Relaxed structures: Pnma SrCO3(001) on R-3m Al4C3(0001)

2 cells of SrCO3(001) on 6 of Al4C3(0001), with [100] along [10-10]; the film is strained by −2.2% and −2.5% in the plane and +2.0% along its normal. The learned potential PET-MAD placed the film on the substrate, for up to three pairs of terminations. DFT then relaxed up to 6 Å on each side of the interface, with the rest of the substrate held and the rest of the film rigid, and the same atoms of each slab alone.

The interface (72 Al, 74 C, 60 O and 20 Sr atoms), relaxed in r2SCAN+rVV10:
226
Lattice="0 5.7685 0 -9.9913 0 0 0 0 60.48" pbc="T T F"
Al -6.662 1.918 7.747
Al -3.332 1.918 7.747
Al -0.002 1.918 7.747
Al -8.328 4.802 7.747
Al -4.997 4.802 7.747
Al -1.667 4.802 7.747
C -8.328 2.879 7.984
C -4.997 2.879 7.984
C -1.667 2.879 7.984
C -6.663 5.763 7.984
C -3.332 5.763 7.984
C -0.002 5.763 7.984
Al -8.324 2.881 9.925
Al -4.994 2.881 9.925
Al -1.663 2.881 9.925
Al -9.989 5.765 9.925
Al -6.659 5.765 9.925
Al -3.328 5.765 9.925
C -6.661 1.919 10.932
C -3.33 1.919 10.932
C 0 1.919 10.932
C -8.326 4.804 10.932
C -4.996 4.804 10.932
C -1.665 4.804 10.932
Al -8.325 0.957 11.913
Al -4.994 0.957 11.913
Al -1.664 0.957 11.913
Al -9.99 3.841 11.913
Al -6.66 3.841 11.913
Al -3.329 3.841 11.913
C -8.326 0.961 13.823
C -4.996 0.961 13.823
C -1.665 0.961 13.823
C -6.661 3.846 13.823
C -3.33 3.846 13.823
C 0 3.846 13.823
Al -6.661 1.923 14.16
Al -3.33 1.923 14.16
Al 0 1.923 14.16
Al -8.326 4.807 14.16
Al -4.996 4.807 14.16
Al -1.665 4.807 14.16
Al -8.326 0.961 15.978
Al -4.996 0.961 15.978
Al -1.665 0.961 15.978
Al -6.661 3.846 15.978
Al -3.33 3.846 15.978
Al 0 3.846 15.978
C -6.661 1.923 16.316
C -3.33 1.923 16.316
C 0 1.923 16.316
C -8.326 4.807 16.316
C -4.996 4.807 16.316
C -1.665 4.807 16.316
Al -6.661 1.923 18.228
Al -3.33 1.923 18.228
Al 0 1.923 18.228
Al -8.326 4.807 18.228
Al -4.996 4.807 18.228
Al -1.665 4.807 18.228
C -8.326 0.961 19.219
C -4.996 0.961 19.219
C -1.665 0.961 19.219
C -6.661 3.846 19.219
C -3.33 3.846 19.219
C 0 3.846 19.219
Al -6.661 0 20.21
Al -3.33 0 20.21
Al 0 0 20.21
Al -8.326 2.884 20.21
Al -4.996 2.884 20.21
Al -1.665 2.884 20.21
C -6.661 0 22.122
C -3.33 0 22.122
C 0 0 22.122
C -8.326 2.884 22.122
C -4.996 2.884 22.122
C -1.665 2.884 22.122
Al -8.326 0.961 22.459
Al -4.996 0.961 22.459
Al -1.665 0.961 22.459
Al -6.661 3.846 22.459
Al -3.33 3.846 22.459
Al 0 3.846 22.459
Al -6.661 0 24.278
Al -3.33 0 24.278
Al 0 0 24.278
Al -8.326 2.884 24.278
Al -4.996 2.884 24.278
Al -1.665 2.884 24.278
C -8.326 0.961 24.615
C -4.996 0.961 24.615
C -1.665 0.961 24.615
C -6.661 3.846 24.615
C -3.33 3.846 24.615
C 0 3.846 24.615
Al -8.282 0.951 26.527
Al -5.023 0.954 26.527
Al -1.663 0.957 26.519
Al -6.665 3.842 26.531
Al -9.989 3.852 26.53
Al -3.309 3.86 26.531
C -8.305 2.886 27.516
C -5.001 2.886 27.508
C -1.658 2.888 27.53
C -9.979 5.75 27.494
C -3.324 5.757 27.506
C -6.654 0.012 27.554
Al -9.935 1.86 28.45
Al -3.372 1.885 28.453
Al -4.98 4.784 28.534
Al -6.643 1.99 28.56
Al -8.347 4.814 28.561
Al -1.629 4.875 28.551
C -9.989 1.869 30.341
Al -1.642 2.821 30.347
C -3.303 1.88 30.358
C -6.644 1.998 30.53
C -8.296 4.808 30.507
C -4.995 4.798 30.479
C -1.644 4.769 30.506
Al -6.642 0.066 30.599
Al -8.406 2.867 30.679
Al -3.326 5.761 30.724
Al -4.887 2.866 30.77
Al -9.955 0.021 30.96
O -0.144 0.061 32.886
O -9.15 3.051 33.097
O -4.257 3.052 33.051
Sr -6.74 3.932 33.097
Sr -1.678 3.858 33.208
O -3.134 0.025 33.754
O -5.379 0.09 33.774
O -8.129 0.102 33.889
C -9.382 5.686 33.931
C -9.163 2.795 34.344
C -4.269 2.938 34.321
C -4.258 0.043 34.368
O -0.279 2.525 34.944
O -8.086 2.894 35.048
O -5.377 2.919 34.981
O -3.164 2.919 34.993
O -9.963 5.325 35.032
O -4.256 0.055 35.682
Sr -1.889 0.935 35.833
Sr -6.7 0.959 35.777
Sr -9.334 3.767 37.134
Sr -4.322 3.791 37.201
O -1.827 4.649 37.3
O -6.838 4.681 37.295
O -7.927 1.813 38.036
O -5.728 1.812 38.038
O -2.931 1.813 38.036
O -0.732 1.812 38.038
C -6.827 4.705 38.584
C -1.831 4.705 38.584
C -6.828 1.821 38.694
C -1.832 1.821 38.694
O -7.925 4.699 39.244
O -5.726 4.694 39.238
O -2.929 4.699 39.244
O -0.73 4.694 39.238
O -6.829 1.772 39.987
O -1.833 1.772 39.987
Sr -9.326 0.881 40.075
Sr -4.33 0.881 40.075
Sr -6.827 3.821 41.491
Sr -1.831 3.821 41.491
O -9.328 2.93 41.579
O -4.333 2.93 41.579
O -5.429 0.013 42.325
O -0.434 0.013 42.325
O -8.227 5.766 42.326
O -3.232 5.766 42.326
C -9.326 2.881 42.872
C -4.33 2.881 42.872
C -9.326 5.766 42.983
C -4.33 5.766 42.983
O -8.225 2.882 43.526
O -5.428 2.897 43.532
O -3.23 2.882 43.526
O -0.432 2.897 43.532
O -9.326 0.045 44.276
O -4.33 0.045 44.276
Sr -6.827 0.937 44.363
Sr -1.831 0.937 44.363
Sr -9.325 3.765 45.78
Sr -4.329 3.765 45.78
O -6.83 4.656 45.868
O -1.834 4.656 45.868
O -7.927 1.813 46.613
O -5.728 1.812 46.615
O -2.931 1.813 46.613
O -0.732 1.812 46.615
C -6.827 4.705 47.161
C -1.831 4.705 47.161
C -6.828 1.821 47.27
C -1.832 1.821 47.27
O -7.925 4.699 47.821
O -5.726 4.694 47.814
O -2.929 4.699 47.821
O -0.73 4.694 47.814
Sr -9.325 0.898 48.65
Sr -4.329 0.898 48.65
O -6.829 1.767 48.556
O -1.833 1.767 48.556
Sr -6.827 3.82 50.053
Sr -1.831 3.82 50.053
O -9.326 2.954 50.173
O -4.33 2.954 50.173
O -8.219 0.007 50.934
O -5.436 0.015 50.931
O -3.223 0.007 50.934
O -0.44 0.015 50.931
C -9.326 2.912 51.474
C -4.33 2.912 51.474
C -9.326 0.045 51.596
C -4.33 0.045 51.596
O -8.204 2.906 52.089
O -5.45 2.912 52.092
O -3.209 2.906 52.089
O -0.454 2.912 52.092
Sr -6.827 1.011 52.709
Sr -1.831 1.011 52.709
O -9.328 0.194 52.864
O -4.332 0.194 52.864

The strained slab of Pnma SrCO3(001) alone (20 C, 60 O and 20 Sr atoms), relaxed in r2SCAN+rVV10:
100
Lattice="0 5.7685 0 -9.9913 0 0 0 0 33.6" pbc="T T F"
O -9.179 3.051 6.873
O -4.184 3.051 6.873
Sr -6.681 3.875 7.011
Sr -1.685 3.875 7.011
O -8.057 0.007 7.645
O -5.305 0.007 7.644
O -3.062 0.006 7.645
O -0.309 0.007 7.645
C -9.179 2.916 8.143
C -4.183 2.916 8.143
C -9.179 0.013 8.259
C -4.183 0.013 8.26
O -8.069 2.886 8.806
O -5.292 2.888 8.807
O -3.073 2.886 8.806
O -0.297 2.888 8.807
O -9.179 0.058 9.562
O -4.183 0.058 9.563
Sr -6.681 0.923 9.672
Sr -1.685 0.923 9.672
Sr -9.178 3.768 11.071
Sr -4.182 3.768 11.071
O -6.683 4.641 11.17
O -1.687 4.641 11.17
O -7.78 1.8 11.909
O -5.58 1.799 11.911
O -2.784 1.8 11.909
O -0.585 1.799 11.911
C -6.68 4.692 12.457
C -1.684 4.692 12.457
C -6.68 1.808 12.567
C -1.685 1.808 12.567
O -7.778 4.686 13.117
O -5.578 4.681 13.11
O -2.782 4.686 13.117
O -0.582 4.681 13.11
Sr -9.178 0.868 13.948
Sr -4.183 0.868 13.948
O -6.681 1.759 13.86
O -1.685 1.759 13.86
Sr -6.679 3.808 15.364
Sr -1.684 3.808 15.364
O -9.181 2.917 15.452
O -4.185 2.917 15.452
O -5.282 0 16.198
O -0.286 0 16.198
O -8.08 5.753 16.199
O -3.084 5.753 16.199
C -9.178 2.868 16.745
C -4.183 2.868 16.745
C -9.179 5.753 16.855
C -4.183 5.753 16.855
O -8.078 2.869 17.399
O -5.28 2.884 17.405
O -3.082 2.869 17.399
O -0.285 2.884 17.405
O -9.178 0.032 18.149
O -4.183 0.032 18.149
Sr -6.679 0.924 18.236
Sr -1.684 0.924 18.236
Sr -9.177 3.752 19.652
Sr -4.182 3.752 19.652
O -6.682 4.644 19.741
O -1.687 4.644 19.741
O -7.78 1.8 20.486
O -5.58 1.799 20.488
O -2.784 1.8 20.486
O -0.585 1.799 20.488
C -6.68 4.692 21.034
C -1.684 4.692 21.034
C -6.68 1.808 21.143
C -1.685 1.808 21.143
O -7.778 4.686 21.693
O -5.578 4.681 21.687
O -2.782 4.686 21.693
O -0.582 4.681 21.687
O -6.681 1.754 22.429
O -1.686 1.754 22.429
Sr -9.177 0.885 22.522
Sr -4.182 0.885 22.522
Sr -6.68 3.807 23.926
Sr -1.684 3.807 23.926
O -9.178 2.941 24.045
O -4.182 2.941 24.045
O -5.288 0.002 24.803
O -0.293 0.002 24.803
O -8.071 5.763 24.807
O -3.075 5.763 24.807
C -9.178 2.899 25.347
C -4.183 2.899 25.347
C -9.178 0.033 25.469
C -4.183 0.033 25.469
O -8.057 2.893 25.962
O -5.302 2.899 25.964
O -3.061 2.893 25.962
O -0.307 2.899 25.964
Sr -6.68 0.998 26.582
Sr -1.684 0.998 26.582
O -9.18 0.181 26.737
O -4.184 0.181 26.737
